Relaxed surfaces of Ti2NbPd (Fm-3m)

Miller indices refer to the conventional cell with roughly a = 6.4 Å. A slab's termination, or an adsorbate's site, needn't be the most stable one. Unless it was free, the lattice is the bulk crystal's, which may come from another functional.

A (110) slab with N added as an adsorbate (NNb8Pd8Ti16), relaxed in RPBE with the first 16 atoms held:
33
Lattice="4.5492 6.4335 0 -4.5492 6.4335 0 0 0 21.6037" pbc="T T F"
Nb 0 0 6.117
Nb 0 6.433 6.117
Pd 0 3.217 6.196
Ti -2.275 4.844 6.242
Ti 2.275 4.844 6.242
Ti -2.275 8.023 6.242
Ti 2.275 8.023 6.242
Pd 0 9.65 6.196
Ti 0 1.602 8.376
Nb -2.275 3.217 8.373
Nb 2.275 3.217 8.373
Ti 0 4.831 8.376
Pd -2.275 6.433 8.426
Pd 2.275 6.433 8.426
Ti 0 8.036 8.376
Ti 0 11.265 8.376
Pd -0.009 3.217 10.677
Ti -2.271 4.815 10.703
Ti 2.273 4.809 10.743
Nb -4.528 6.427 10.697
Nb 0.021 6.44 10.697
Ti -2.276 8.058 10.743
Ti 2.278 8.052 10.703
Pd -0.01 9.65 10.707
Ti 0.126 7.934 12.832
Ti 0.126 11.367 12.832
Pd 2.335 6.37 12.888
Pd -2.214 6.497 12.888
Nb 2.203 9.65 12.946
Ti -0.064 1.673 12.971
Ti -0.064 4.76 12.971
Nb -2.132 9.65 13.153
N 0.623 3.217 13.945

A (110) slab with N added as an adsorbate (NNb8Pd8Ti16), relaxed in RPBE with the first 16 atoms held:
33
Lattice="4.5492 6.4335 0 -4.5492 6.4335 0 0 0 21.6037" pbc="T T F"
Nb 0 0 6.117
Nb 0 6.433 6.117
Pd 0 3.217 6.196
Ti -2.275 4.844 6.242
Ti 2.275 4.844 6.242
Ti -2.275 8.023 6.242
Ti 2.275 8.023 6.242
Pd 0 9.65 6.196
Ti 0 1.602 8.376
Nb -2.275 3.217 8.373
Nb 2.275 3.217 8.373
Ti 0 4.831 8.376
Pd -2.275 6.433 8.426
Pd 2.275 6.433 8.426
Ti 0 8.036 8.376
Ti 0 11.265 8.376
Pd 0 3.217 10.664
Ti -2.241 4.814 10.738
Ti 2.242 4.813 10.739
Nb 0 6.492 10.677
Ti -2.308 8.054 10.739
Ti 2.308 8.053 10.738
Pd 0.001 9.65 10.716
Nb 0 12.808 10.677
Ti 0.001 8.048 12.836
Ti 0.001 11.253 12.836
Pd -2.274 6.434 12.893
Pd 2.275 6.433 12.893
Ti 0 1.418 12.99
Nb -2.139 3.217 13.027
Nb 2.14 3.217 13.029
Ti 0 5.015 12.99
N 0.001 3.217 13.665
